Relaxed structures from a DFT study of SiH2(NEt2)2 adsorbed on β-Si3N4(0001) with 6.0 OH and 6.0 NH per nm²

They can include metastable forms and reference structures, such as a clean host or a free molecule. Learned potentials proposed many of the starting structures, and made any amorphous part.

A slab (C8H58N62O9Si46), relaxed in r2SCAN+rVV10 with the first 60 atoms held:
183
Lattice="13.1581 0 0 -6.5791 11.3953 0 0 0 32" pbc="T T F"
H 10.907 0.976 5
H 6.859 1.361 5
H 1.971 1.461 5
H 4.328 4.775 5
H 0.28 5.159 5
H 8.55 5.26 5
H -2.251 8.573 5
H 6.859 8.957 5
H 1.971 9.058 5
H 4.546 1.866 5.36
H -0.657 2.727 5.36
H 9.268 3.005 5.359
H -2.033 5.664 5.36
H 5.922 6.525 5.36
H 2.689 6.803 5.359
H 4.546 9.463 5.36
H -0.657 10.323 5.36
H -3.89 10.602 5.359
N 8.772 0 6.197
Si 10.487 0.212 6.197
Si 7.731 1.379 6.197
Si 1.52 2.207 6.197
N -0.203 2.392 6.197
N 4.609 2.426 6.197
N 8.752 2.779 6.197
N 2.193 3.798 6.197
Si 3.908 4.011 6.197
Si 1.152 5.177 6.197
Si 8.099 6.006 6.197
N -1.97 6.225 6.197
N 6.376 6.191 6.197
N 2.173 6.577 6.197
N -4.386 7.597 6.197
Si -2.672 7.809 6.197
Si 7.731 8.975 6.197
Si 1.52 9.804 6.197
N -0.203 9.989 6.197
N 4.609 10.023 6.197
N -4.406 10.375 6.197
N 4.386 0 7.649
N 10.985 1.02 7.649
N 1.97 1.372 7.649
N 6.782 1.406 7.649
Si 5.059 1.591 7.649
Si -1.152 2.42 7.649
Si 9.251 3.586 7.649
N -2.193 3.799 7.649
N 4.406 4.818 7.649
N 0.203 5.205 7.649
N 8.549 5.171 7.649
Si -1.52 5.389 7.649
Si 5.427 6.218 7.649
Si 2.672 7.384 7.649
N 4.386 7.597 7.649
N -2.173 8.617 7.649
N 1.97 8.969 7.649
N 6.782 9.003 7.649
Si 5.059 9.188 7.649
Si -1.152 10.017 7.649
Si -3.908 11.183 7.649
N 8.772 0 9.123
Si 10.493 0.199 9.099
Si 7.739 1.39 9.098
Si 1.51 2.212 9.102
N -0.218 2.395 9.103
N 4.615 2.411 9.098
N 8.769 2.788 9.099
N 2.193 3.803 9.116
Si 3.913 3.998 9.095
Si 1.16 5.191 9.095
Si 8.085 6.006 9.099
N -1.969 6.205 9.098
N 6.359 6.192 9.098
N 2.184 6.592 9.1
N -4.384 7.594 9.119
Si -2.665 7.796 9.101
Si 7.739 8.982 9.095
Si 1.501 9.807 9.099
N -0.224 9.995 9.103
N 4.612 10.005 9.099
N -4.4 10.389 9.1
N 6.798 1.429 10.55
N 4.415 4.796 10.544
N 0.215 5.232 10.543
N 8.521 5.165 10.549
N 6.79 8.982 10.535
N 11.001 0.992 10.553
N 1.961 1.393 10.555
Si 5.074 1.586 10.56
Si -1.154 2.401 10.571
Si 9.249 3.599 10.563
Si -1.507 5.387 10.563
Si 5.414 6.205 10.559
Si 2.661 7.407 10.561
N -2.164 8.59 10.555
N 1.939 8.976 10.552
Si 5.078 9.177 10.557
Si -1.176 10.005 10.568
Si -3.927 11.2 10.569
N 4.379 0.004 10.659
N -2.187 3.794 10.668
N 4.38 7.594 10.662
N -4.45 10.314 11.922
Si 10.47 0.216 12.016
Si 7.729 1.357 12.017
Si 1.553 2.209 12.032
N -0.159 2.413 11.99
N 4.569 2.448 11.968
N 8.763 2.726 11.969
Si 3.888 4.024 12.006
Si 1.147 5.167 12.004
Si 8.113 6.003 12.017
N -2.021 6.243 11.966
N 6.406 6.206 11.972
N 2.172 6.543 11.971
Si -2.698 7.83 12.028
Si 7.726 8.94 12.003
Si 1.528 9.814 12.019
N -0.173 10.019 11.972
N 4.566 10.033 11.968
N 2.188 3.815 12.133
N 8.765 7.581 12.149
N 2.193 11.393 12.153
H 4.076 1.827 12.612
H 9.536 2.629 12.628
H -0.455 3.153 12.629
H -2.492 5.621 12.624
H 2.949 6.439 12.622
H 6.115 6.938 12.621
H 4.089 9.409 12.619
H -0.488 10.723 12.64
H -4.033 10.639 12.787
H 11.844 1.439 13.187
H 6.001 1.957 13.204
H 8.449 4.214 13.229
H 5.272 5.213 13.201
H -0.584 5.755 13.203
H 1.864 8.031 13.242
H 6.007 9.535 13.201
O 10.944 1.086 13.316
O 6.741 1.335 13.317
O 2.163 1.359 13.264
O 4.359 4.891 13.31
O 0.157 5.131 13.305
O 8.628 5.165 13.321
O 6.73 8.891 13.303
H -1.31 8.977 13.264
O 2.051 8.981 13.325
O -2.217 8.646 13.353
H 1.866 1.395 14.244
H -5.504 10.71 14.709
H 3.887 0.248 14.803
H 2.16 4.06 14.843
H 12.818 0.29 15.021
H -0.33 2.819 15.138
H 2.934 6.381 15.077
C -5.996 11.31 15.477
H 1.231 6.258 15.577
H -3.443 10.25 15.584
N 1.428 1.091 15.785
C 2.386 4.448 15.84
C 2.253 5.964 15.822
C -2.986 11.224 15.767
H 3.435 4.182 16.041
Si 0.509 2.498 16.321
H 6.132 9.636 16.335
H -2.079 11.056 16.349
C 2.669 0.775 16.519
H 3.181 1.723 16.699
C 6.815 10.421 16.663
N 1.509 3.782 16.799
H 2.521 6.402 16.786
H -5.459 9.932 17.074
H 2.437 0.352 17.506
H -0.351 2.165 17.488
H 6.329 10.985 17.461
C 1.729 4.095 18.212
H 0.736 6.025 18.238
H 2.748 4.483 18.318
H -0.286 4.675 18.726
H 1.695 3.172 18.803
C 0.724 5.085 18.787
H 0.944 5.292 19.837

A slab (C8H58N62O9Si46), relaxed in r2SCAN+rVV10 with the first 60 atoms held:
183
Lattice="13.1581 0 0 -6.5791 11.3953 0 0 0 32" pbc="T T F"
H 10.907 0.976 5
H 6.859 1.361 5
H 1.971 1.461 5
H 4.328 4.775 5
H 0.28 5.159 5
H 8.55 5.26 5
H -2.251 8.573 5
H 6.859 8.957 5
H 1.971 9.058 5
H 4.546 1.866 5.36
H -0.657 2.727 5.36
H 9.268 3.005 5.359
H -2.033 5.664 5.36
H 5.922 6.525 5.36
H 2.689 6.803 5.359
H 4.546 9.463 5.36
H -0.657 10.323 5.36
H -3.89 10.602 5.359
N 8.772 0 6.197
Si 10.487 0.212 6.197
Si 7.731 1.379 6.197
Si 1.52 2.207 6.197
N -0.203 2.392 6.197
N 4.609 2.426 6.197
N 8.752 2.779 6.197
N 2.193 3.798 6.197
Si 3.908 4.011 6.197
Si 1.152 5.177 6.197
Si 8.099 6.006 6.197
N -1.97 6.225 6.197
N 6.376 6.191 6.197
N 2.173 6.577 6.197
N -4.386 7.597 6.197
Si -2.672 7.809 6.197
Si 7.731 8.975 6.197
Si 1.52 9.804 6.197
N -0.203 9.989 6.197
N 4.609 10.023 6.197
N -4.406 10.375 6.197
N 4.386 0 7.649
N 10.985 1.02 7.649
N 1.97 1.372 7.649
N 6.782 1.406 7.649
Si 5.059 1.591 7.649
Si -1.152 2.42 7.649
Si 9.251 3.586 7.649
N -2.193 3.799 7.649
N 4.406 4.818 7.649
N 0.203 5.205 7.649
N 8.549 5.171 7.649
Si -1.52 5.389 7.649
Si 5.427 6.218 7.649
Si 2.672 7.384 7.649
N 4.386 7.597 7.649
N -2.173 8.617 7.649
N 1.97 8.969 7.649
N 6.782 9.003 7.649
Si 5.059 9.188 7.649
Si -1.152 10.017 7.649
Si -3.908 11.183 7.649
N 8.773 -0.001 9.12
Si 10.493 0.197 9.098
Si 7.741 1.391 9.097
Si 1.504 2.21 9.097
N -0.222 2.397 9.101
N 4.615 2.411 9.101
N 8.766 2.791 9.1
N 2.192 3.798 9.115
Si 3.912 3.999 9.1
Si 1.16 5.189 9.098
Si 8.082 6.008 9.099
N -1.966 6.207 9.1
N 6.357 6.192 9.102
N 2.185 6.59 9.1
N -4.386 7.597 9.121
Si -2.666 7.795 9.098
Si 7.74 8.987 9.098
Si 1.505 9.805 9.1
N -0.22 9.994 9.099
N 4.614 10.004 9.1
N -4.391 10.387 9.097
N 1.941 1.373 10.546
N 6.801 1.43 10.549
N 0.219 5.225 10.548
N 8.527 5.178 10.549
N -2.162 8.592 10.549
N 10.995 0.991 10.551
Si 5.082 1.591 10.564
Si -1.167 2.403 10.564
Si 9.243 3.606 10.564
N 4.41 4.793 10.553
Si -1.501 5.386 10.563
Si 5.416 6.199 10.572
Si 2.665 7.401 10.566
N 1.942 8.972 10.553
N 6.801 9.027 10.55
Si 5.08 9.178 10.562
Si -1.166 10.004 10.56
Si -3.91 11.202 10.558
N 4.388 0.005 10.658
N -2.194 3.797 10.665
N 4.386 7.593 10.66
Si 10.47 0.214 12.016
Si 7.733 1.355 12.015
Si 1.533 2.213 12.011
N -0.172 2.412 11.973
N 4.577 2.447 11.977
N 8.758 2.732 11.971
Si 3.888 4.019 12.018
Si 1.153 5.155 12.014
Si 8.114 6.017 12.017
N -2.008 6.243 11.97
N 6.418 6.204 11.965
N 2.173 6.533 11.971
Si -2.685 7.819 12.018
Si 7.738 8.959 12.014
Si 1.53 9.813 12.018
N -0.172 10.022 11.966
N 4.566 10.033 11.967
N -4.386 10.328 11.96
N 2.187 3.791 12.122
N 2.194 11.392 12.146
N -4.383 7.598 12.153
H 4.101 1.825 12.632
H 9.531 2.636 12.629
H -0.469 3.136 12.629
H -2.479 5.622 12.628
H 2.932 6.464 12.649
H 4.117 9.4 12.63
H -3.617 10.239 12.623
H -0.476 10.736 12.628
H 6.05 6.802 12.703
H 1.871 0.434 13.243
H 11.847 1.405 13.224
H 6.017 1.939 13.239
H 8.46 4.231 13.229
H -0.553 5.75 13.247
H -1.307 8.999 13.242
H 6.024 9.58 13.226
O 10.934 1.084 13.319
O 6.749 1.306 13.318
O 2.06 1.384 13.316
O 0.171 5.107 13.318
O 8.662 5.178 13.309
H 1.855 8.043 13.275
O -2.223 8.686 13.322
O 2.025 8.995 13.338
O 6.778 8.974 13.329
O 4.245 4.868 13.356
H 5.147 5.12 13.595
H 4.433 7.733 13.973
H 6.381 3.711 14.727
H 4.356 9.977 14.74
H 6.999 7.667 15.318
H 7.72 6.082 15.417
Si 4.328 7.227 15.373
H 3.099 6.401 15.524
N 5.635 6.144 15.691
H 12.427 0.249 15.829
C 6.391 3.773 15.818
C 4.446 9.998 15.828
H 6.611 10.042 15.821
C 6.969 6.729 15.879
H 7.418 3.981 16.124
H 4.399 4.528 16.078
H 6.118 2.793 16.213
H 3.621 10.636 16.165
C 5.779 10.626 16.22
C 5.42 4.837 16.311
N 4.265 8.643 16.327
C 7.34 7 17.332
H 5.892 10.68 17.304
H 5.489 4.898 17.407
H 8.327 7.465 17.384
H 1.775 8.196 17.442
C 3.892 8.524 17.732
H 2.199 9.888 17.709
H 6.62 7.674 17.798
H 7.38 6.08 17.92
C 2.43 8.863 18.003
H 4.09 7.495 18.055
H 4.545 9.156 18.347
H 2.201 8.762 19.066

A slab (C8H58N62O9Si46), relaxed in r2SCAN+rVV10 with the first 60 atoms held:
183
Lattice="13.1581 0 0 -6.5791 11.3953 0 0 0 32" pbc="T T F"
H 10.907 0.976 5
H 6.859 1.361 5
H 1.971 1.461 5
H 4.328 4.775 5
H 0.28 5.159 5
H 8.55 5.26 5
H -2.251 8.573 5
H 6.859 8.957 5
H 1.971 9.058 5
H 4.546 1.866 5.36
H -0.657 2.727 5.36
H 9.268 3.005 5.359
H -2.033 5.664 5.36
H 5.922 6.525 5.36
H 2.689 6.803 5.359
H 4.546 9.463 5.36
H -0.657 10.323 5.36
H -3.89 10.602 5.359
N 8.772 0 6.197
Si 10.487 0.212 6.197
Si 7.731 1.379 6.197
Si 1.52 2.207 6.197
N -0.203 2.392 6.197
N 4.609 2.426 6.197
N 8.752 2.779 6.197
N 2.193 3.798 6.197
Si 3.908 4.011 6.197
Si 1.152 5.177 6.197
Si 8.099 6.006 6.197
N -1.97 6.225 6.197
N 6.376 6.191 6.197
N 2.173 6.577 6.197
N -4.386 7.597 6.197
Si -2.672 7.809 6.197
Si 7.731 8.975 6.197
Si 1.52 9.804 6.197
N -0.203 9.989 6.197
N 4.609 10.023 6.197
N -4.406 10.375 6.197
N 4.386 0 7.649
N 10.985 1.02 7.649
N 1.97 1.372 7.649
N 6.782 1.406 7.649
Si 5.059 1.591 7.649
Si -1.152 2.42 7.649
Si 9.251 3.586 7.649
N -2.193 3.799 7.649
N 4.406 4.818 7.649
N 0.203 5.205 7.649
N 8.549 5.171 7.649
Si -1.52 5.389 7.649
Si 5.427 6.218 7.649
Si 2.672 7.384 7.649
N 4.386 7.597 7.649
N -2.173 8.617 7.649
N 1.97 8.969 7.649
N 6.782 9.003 7.649
Si 5.059 9.188 7.649
Si -1.152 10.017 7.649
Si -3.908 11.183 7.649
Si 10.486 0.203 9.101
Si 7.738 1.389 9.097
Si 1.511 2.212 9.096
N -0.217 2.391 9.1
N 4.617 2.411 9.099
N 8.762 2.79 9.097
N 2.195 3.802 9.117
Si 3.914 3.999 9.098
Si 1.159 5.189 9.101
Si 8.085 6.007 9.098
N -1.965 6.203 9.103
N 6.36 6.2 9.098
N 2.189 6.588 9.098
N -4.386 7.597 9.123
Si -2.664 7.791 9.099
Si 7.74 8.988 9.095
Si 1.502 9.804 9.096
N -0.223 9.991 9.101
N 4.612 10.01 9.102
N -4.393 10.388 9.1
N 2.188 11.393 9.118
N 1.987 1.393 10.536
N 6.796 1.422 10.547
N 4.423 4.798 10.546
N 8.521 5.17 10.549
N 1.939 8.967 10.546
N 6.797 9.026 10.545
N 10.969 1.004 10.553
Si 5.075 1.587 10.562
Si -1.154 2.395 10.57
Si 9.248 3.599 10.56
N 0.221 5.226 10.554
Si -1.498 5.375 10.568
Si 5.416 6.211 10.56
Si 2.666 7.397 10.562
N -2.164 8.586 10.552
Si 5.076 9.195 10.567
Si -1.169 9.998 10.563
Si -3.913 11.206 10.562
N 10.965 3.789 10.66
N 4.386 7.605 10.668
N -2.192 11.392 10.666
N -0.126 2.379 11.925
Si 10.465 0.242 12.025
Si 7.726 1.352 12.012
Si 1.555 2.223 12.006
N 4.582 2.448 11.973
N 8.751 2.73 11.969
Si 3.903 4.027 12.015
Si 1.146 5.145 12.028
Si 8.116 6.01 12.016
N -2.012 6.236 11.971
N 6.414 6.222 11.967
N 2.182 6.526 11.966
Si -2.687 7.811 12.019
Si 7.733 8.95 12.005
Si 1.525 9.804 12.008
N -0.178 10.007 11.974
N 4.568 10.053 11.987
N -4.407 10.329 11.965
N 2.211 3.804 12.141
N 2.181 11.38 12.142
N 8.773 7.592 12.153
H 4.095 1.832 12.625
H 9.537 2.62 12.612
H -2.46 5.612 12.641
H 2.959 6.422 12.619
H 6.116 6.947 12.62
H 4.067 9.422 12.614
H -3.643 10.254 12.634
H -0.475 10.734 12.624
H -0.613 2.557 12.795
H 6.011 1.95 13.223
H 8.458 4.217 13.208
H 5.284 5.214 13.221
H 1.874 7.999 13.182
H -1.318 9.001 13.234
H 6.002 9.544 13.166
H 1.85 0.481 13.298
O 10.908 1.201 13.258
O 6.745 1.318 13.319
O 2.115 1.413 13.313
O 4.371 4.896 13.318
O 8.625 5.169 13.321
H -0.538 5.781 13.262
O -2.23 8.678 13.327
O 6.722 8.897 13.289
O 2.039 8.952 13.307
O 0.199 5.158 13.351
H 10.958 0.872 14.212
H -6.444 11.341 14.41
H 4.654 9.775 15.025
H 3.042 10.462 15.048
H 9.093 2.016 15.113
H -4.934 9.746 15.271
C 3.963 10.371 15.632
N 11.156 0.305 15.806
Si 12.909 0.349 15.779
H 6.466 8.131 15.937
H 8.376 0.699 16.036
C 9.022 1.575 16.109
H 0.036 1.778 16.069
H 8.079 7.436 16.113
C -5.142 9.583 16.331
C 7.4 8.2 16.498
C 10.399 1.236 16.66
H 10.993 2.149 16.745
H 3.301 8.623 16.695
H 8.528 2.296 16.762
H -4.174 9.624 16.843
N -5.994 10.672 16.806
C 3.68 9.62 16.925
H 7.194 7.97 17.546
H 4.588 9.515 17.52
H 2.925 10.127 17.528
H 10.297 0.833 17.677
C -6.054 10.861 18.252
H 1.9 1.129 18.385
H 12.799 0.07 18.487
H -3.916 10.954 18.639
H 6.939 9.895 18.746
C 1.762 0.143 18.831
H 1.668 0.263 19.912

A slab (C8H58N62O9Si46), relaxed in r2SCAN+rVV10 with the first 60 atoms held:
183
Lattice="13.1581 0 0 -6.5791 11.3953 0 0 0 32" pbc="T T F"
H 10.907 0.976 5
H 6.859 1.361 5
H 1.971 1.461 5
H 4.328 4.775 5
H 0.28 5.159 5
H 8.55 5.26 5
H -2.251 8.573 5
H 6.859 8.957 5
H 1.971 9.058 5
H 4.546 1.866 5.36
H -0.657 2.727 5.36
H 9.268 3.005 5.359
H -2.033 5.664 5.36
H 5.922 6.525 5.36
H 2.689 6.803 5.359
H 4.546 9.463 5.36
H -0.657 10.323 5.36
H -3.89 10.602 5.359
N 8.772 0 6.197
Si 10.487 0.212 6.197
Si 7.731 1.379 6.197
Si 1.52 2.207 6.197
N -0.203 2.392 6.197
N 4.609 2.426 6.197
N 8.752 2.779 6.197
N 2.193 3.798 6.197
Si 3.908 4.011 6.197
Si 1.152 5.177 6.197
Si 8.099 6.006 6.197
N -1.97 6.225 6.197
N 6.376 6.191 6.197
N 2.173 6.577 6.197
N -4.386 7.597 6.197
Si -2.672 7.809 6.197
Si 7.731 8.975 6.197
Si 1.52 9.804 6.197
N -0.203 9.989 6.197
N 4.609 10.023 6.197
N -4.406 10.375 6.197
N 4.386 0 7.649
N 10.985 1.02 7.649
N 1.97 1.372 7.649
N 6.782 1.406 7.649
Si 5.059 1.591 7.649
Si -1.152 2.42 7.649
Si 9.251 3.586 7.649
N -2.193 3.799 7.649
N 4.406 4.818 7.649
N 0.203 5.205 7.649
N 8.549 5.171 7.649
Si -1.52 5.389 7.649
Si 5.427 6.218 7.649
Si 2.672 7.384 7.649
N 4.386 7.597 7.649
N -2.173 8.617 7.649
N 1.97 8.969 7.649
N 6.782 9.003 7.649
Si 5.059 9.188 7.649
Si -1.152 10.017 7.649
Si -3.908 11.183 7.649
N 8.773 0.001 9.118
Si 10.493 0.198 9.099
Si 7.741 1.391 9.097
Si 1.504 2.21 9.098
N -0.222 2.397 9.1
N 4.613 2.409 9.098
N 8.766 2.792 9.101
N 2.193 3.799 9.12
Si 3.914 3.997 9.1
Si 1.161 5.19 9.098
Si 8.082 6.007 9.099
N -1.966 6.206 9.101
N 6.356 6.194 9.103
N 2.185 6.591 9.099
N -4.387 7.596 9.12
Si -2.666 7.794 9.098
Si 7.739 8.987 9.098
Si 1.506 9.806 9.099
N -0.22 9.992 9.099
N 4.614 10.005 9.101
N -4.393 10.387 9.097
N 1.942 1.374 10.548
N 6.8 1.43 10.548
N 0.221 5.224 10.549
N -2.161 8.588 10.55
N 6.8 9.026 10.55
N 10.994 0.993 10.551
Si 5.08 1.583 10.557
Si -1.166 2.403 10.564
Si 9.243 3.607 10.565
N 4.417 4.789 10.555
N 8.518 5.176 10.553
Si -1.499 5.384 10.564
Si 5.412 6.204 10.569
Si 2.663 7.405 10.563
N 1.942 8.975 10.553
Si 5.078 9.183 10.566
Si -1.164 9.999 10.56
Si -3.91 11.202 10.557
N -2.194 3.798 10.664
N 4.384 7.597 10.656
N -2.19 11.392 10.652
Si 10.467 0.218 12.018
Si 7.73 1.361 12.016
Si 1.535 2.213 12.016
N -0.168 2.416 11.969
N 4.561 2.428 11.962
N 8.757 2.737 11.972
Si 3.893 4.006 12.018
Si 1.157 5.156 12.014
Si 8.108 6.018 12.02
N -2.012 6.24 11.971
N 6.406 6.219 11.976
N 2.176 6.531 11.962
Si -2.688 7.817 12.017
Si 7.737 8.963 12.013
Si 1.533 9.816 12.019
N -0.171 10.017 11.968
N 4.568 10.04 11.97
N -4.387 10.33 11.961
N 8.769 0.003 12.139
N 2.193 3.793 12.148
N -4.387 7.598 12.145
H 4.099 1.806 12.624
H 9.53 2.638 12.63
H -0.472 3.131 12.631
H -2.481 5.619 12.631
H 2.931 6.496 12.648
H -3.618 10.239 12.624
H -0.477 10.731 12.63
H 6.077 6.899 12.664
H 4.139 9.414 12.653
H 1.869 0.43 13.242
H 6.018 1.96 13.241
H 8.45 4.232 13.235
H -0.558 5.751 13.239
H -1.312 8.997 13.243
O 10.92 1.092 13.321
O 6.747 1.324 13.319
O 2.055 1.38 13.32
H 11.84 1.396 13.253
O 4.362 4.825 13.345
O 0.167 5.108 13.314
H 5.266 5.172 13.279
O 8.636 5.183 13.321
H 1.852 8.073 13.345
O -2.228 8.684 13.322
O 2.043 9.022 13.346
O 6.779 8.963 13.329
H 6.047 9.596 13.263
H 4.357 7.417 13.95
H 2.55 6.1 14.684
H 8.48 7.547 14.894
H 1.219 7.071 15.311
H 4.763 9.365 15.345
Si 4.569 7.887 15.357
C 2.133 6.526 15.599
H 6.903 5.349 15.815
H 5.149 5.349 15.859
H 1.081 4.693 15.99
N 5.993 7.236 16.038
C 8.472 7.572 15.984
N 3.13 7.425 16.153
H 6.945 9.064 16.183
C 6.036 5.804 16.313
H 8.731 6.575 16.347
H -3.904 8.257 16.316
C 1.752 5.373 16.517
C 7.119 8.035 16.506
H 1.745 9.743 16.556
H 2.641 4.818 16.824
H 0.685 8.436 17.094
C 1.594 8.991 17.333
H 1.238 5.719 17.416
C 2.803 8.068 17.42
H 7.145 8.054 17.605
H 3.679 8.644 17.738
C 6.053 5.463 17.798
H 6.029 4.381 17.941
H 2.643 7.315 18.203
H 6.951 5.842 18.288
H 5.183 5.898 18.295
H 1.429 9.499 18.285

The free adsorbate (C8H22N2Si), relaxed in r2SCAN+rVV10:
33
C8H22N2Si
Si -1.05 -0.018 0.414
H -1.505 -0.201 1.826
H -2.243 0.239 -0.441
C -0.842 3.08 2.026
C 0.24 2.034 1.772
N 0.071 1.27 0.542
C 0.867 1.694 -0.6
C 0.533 3.08 -1.14
H -0.9 3.803 1.212
H -1.818 2.597 2.114
H -0.649 3.62 2.956
H 1.225 2.515 1.74
H 0.261 1.344 2.623
H 1.934 1.661 -0.332
H 0.729 0.952 -1.393
H 0.744 3.857 -0.403
H -0.523 3.146 -1.41
H 1.131 3.296 -2.028
C -1.5 -3.572 -0.606
C -1.032 -2.262 -1.232
N -0.315 -1.383 -0.32
C 0.942 -1.892 0.218
C 1.986 -2.198 -0.849
H -2.136 -3.381 0.26
H -0.659 -4.186 -0.278
H -2.07 -4.157 -1.33
H -0.408 -2.48 -2.107
H -1.899 -1.712 -1.605
H 1.339 -1.128 0.893
H 0.775 -2.789 0.83
H 1.679 -3.022 -1.495
H 2.164 -1.323 -1.476
H 2.929 -2.484 -0.38
